Relaxed surfaces of Pt2Ga (Fm-3m)

Miller indices refer to the conventional cell with roughly a = 5.8 Å. A slab's termination, or an adsorbate's site, needn't be the most stable one. Unless it was free, the lattice is the bulk crystal's, which may come from another functional.

A (210) slab (10 Ga and 20 Pt atoms), relaxed in r2SCAN:
30
Lattice="5.8162 0 0 -2.9081 6.5028 0 0 0 27.2255" pbc="T T F"
Ga 5.755 0.108 7.763
Pt -0.099 2.48 8.364
Pt -1.498 4.738 8.444
Pt 1.455 4.656 8.451
Ga 2.945 2.663 8.836
Pt 1.495 0.746 9.709
Pt 4.298 0.688 9.782
Ga -0.02 5.202 10.389
Pt 1.471 3.235 10.985
Pt 4.35 3.226 10.998
Ga 0.012 1.292 11.694
Pt -1.451 5.846 12.32
Pt 1.441 5.843 12.322
Ga 2.905 3.899 12.935
Pt 1.466 1.951 13.613
Pt 4.35 1.951 13.612
Ga 2.911 0.002 14.29
Pt -1.457 4.558 14.906
Pt 1.467 4.562 14.903
Ga -0.012 2.61 15.531
Pt 1.467 0.675 16.228
Pt 4.345 0.666 16.24
Ga 2.928 5.202 16.837
Pt 1.518 3.213 17.444
Pt 4.321 3.156 17.516
Ga 2.871 1.238 18.39
Pt -1.41 5.667 18.782
Pt 1.453 5.748 18.775
Pt 0.099 1.421 18.861
Ga 0.061 3.794 19.462

A (210) slab (20 Ga and 40 Pt atoms), relaxed in r2SCAN with the first 24 atoms held:
60
Lattice="7.1234 0 0 2.3745 10.6189 0 0 0 26.5752" pbc="T T F"
Ga 1.187 0.531 11.012
Ga 5.936 5.84 11.012
Pt 5.936 1.062 11.662
Pt 4.749 3.717 11.662
Pt 3.562 6.371 11.662
Pt 2.374 9.026 11.662
Ga 2.374 4.248 12.312
Ga 7.123 9.557 12.312
Pt 1.187 2.124 12.962
Pt 7.123 4.779 12.962
Pt 5.936 7.433 12.962
Pt 4.749 10.088 12.962
Ga 5.936 2.655 13.613
Ga 3.562 7.964 13.613
Pt 4.749 0.531 14.263
Pt 3.562 3.186 14.263
Pt 2.374 5.84 14.263
Pt 8.311 8.495 14.263
Ga 2.374 1.062 14.913
Ga 7.123 6.371 14.913
Pt 7.123 1.593 15.564
Pt 5.936 4.248 15.564
Pt 4.749 6.902 15.564
Pt 3.562 9.557 15.564
Ga 4.624 5.252 7.271
Ga 9.38 10.564 7.268
Pt 3.589 3.124 7.85
Pt 2.342 5.897 7.844
Pt 8.336 8.437 7.849
Pt 4.726 0.581 7.854
Ga 1.234 3.732 8.277
Ga 5.979 9.041 8.272
Pt 7.211 1.662 9.019
Pt 6.048 4.265 9.022
Pt 4.837 6.971 9.021
Pt 3.673 9.574 9.022
Ga 4.812 2.15 9.753
Ga 2.439 7.458 9.75
Pt 2.372 2.654 10.364
Pt 8.309 5.306 10.362
Pt 7.124 7.963 10.362
Pt 5.934 10.613 10.363
Ga 8.288 10.112 16.222
Ga 3.556 4.834 16.262
Pt 2.344 2.696 16.731
Pt 8.178 5.229 16.847
Pt 7.061 8.022 16.793
Pt 5.798 10.482 16.931
Ga 4.531 8.382 17.705
Ga 7.052 2.997 17.763
Pt 5.702 6.118 18.017
Pt 1.129 0.622 18.142
Pt 5.608 0.944 18.227
Pt 2.157 8.903 18.22
Pt 4.644 3.66 18.285
Pt 3.118 6.202 18.413
Ga 3.294 1.586 18.894
Ga 7.922 6.79 18.959
Pt 2.072 3.798 19.167
Pt 6.815 4.586 19.78

A (111) slab (5 Ga and 10 Pt atoms), relaxed in r2SCAN:
15
Lattice="4.1127 0 0 -2.0564 3.5617 0 0 0 29.331" pbc="T T F"
Pt 2.056 1.187 7.33
Ga 0 0 7.879
Pt 0 2.374 8.839
Pt 0 0 10.482
Ga 0 2.374 11.324
Pt 2.056 1.187 12.152
Pt 0 2.374 13.83
Ga 2.056 1.187 14.666
Pt 0 0 15.501
Pt 2.056 1.187 17.179
Ga 0 0 18.008
Pt 0 2.374 18.849
Pt 0 0 20.493
Ga 0 2.374 21.452
Pt 2.056 1.187 22.001

A (100) slab (10 Ga and 20 Pt atoms), relaxed in r2SCAN:
30
Lattice="5.8162 0 0 0 5.8162 0 0 0 28.7606" pbc="T T F"
Ga 0 0 7.507
Pt 1.545 1.544 8.565
Pt 4.271 1.544 8.565
Pt 1.545 4.272 8.565
Pt 4.271 4.272 8.565
Ga 2.908 0 9.999
Ga 0 2.908 9.996
Pt 1.453 1.455 11.489
Pt 4.363 1.455 11.489
Pt 1.453 4.361 11.489
Pt 4.363 4.361 11.489
Ga 0 0 12.925
Ga 2.908 2.908 12.932
Pt 1.452 1.454 14.38
Pt 4.364 1.454 14.38
Pt 1.452 4.362 14.38
Pt 4.364 4.362 14.38
Ga 2.908 0 15.829
Ga 0 2.908 15.835
Pt 1.453 1.453 17.272
Pt 4.363 1.453 17.272
Pt 1.453 4.363 17.272
Pt 4.363 4.363 17.272
Ga 0 0 18.765
Ga 2.908 2.908 18.761
Pt 1.545 1.364 20.196
Pt 4.271 1.364 20.196
Pt 1.545 4.452 20.196
Pt 4.271 4.452 20.196
Ga 0 2.908 21.253

A (110) slab (8 Ga and 16 Pt atoms), relaxed in r2SCAN:
24
Lattice="4.1127 0 0 0 5.8162 0 0 0 28.6145" pbc="T T F"
Ga 0 0 7.003
Pt 2.056 1.447 7.198
Pt 2.056 4.369 7.198
Pt 0 1.453 9.166
Ga 2.056 2.908 9.201
Pt 0 4.363 9.166
Ga 0 0 11.205
Pt 2.056 1.449 11.236
Pt 2.056 4.368 11.236
Pt 0 1.45 13.274
Ga 2.056 2.908 13.284
Pt 0 4.366 13.274
Ga 0 0 15.33
Pt 2.056 1.458 15.34
Pt 2.056 4.359 15.34
Pt 0 1.459 17.379
Ga 2.056 2.908 17.409
Pt 0 4.357 17.379
Ga 0 0 19.414
Pt 2.056 1.455 19.448
Pt 2.056 4.361 19.448
Pt 0 1.461 21.417
Pt 0 4.355 21.417
Ga 2.056 2.908 21.612
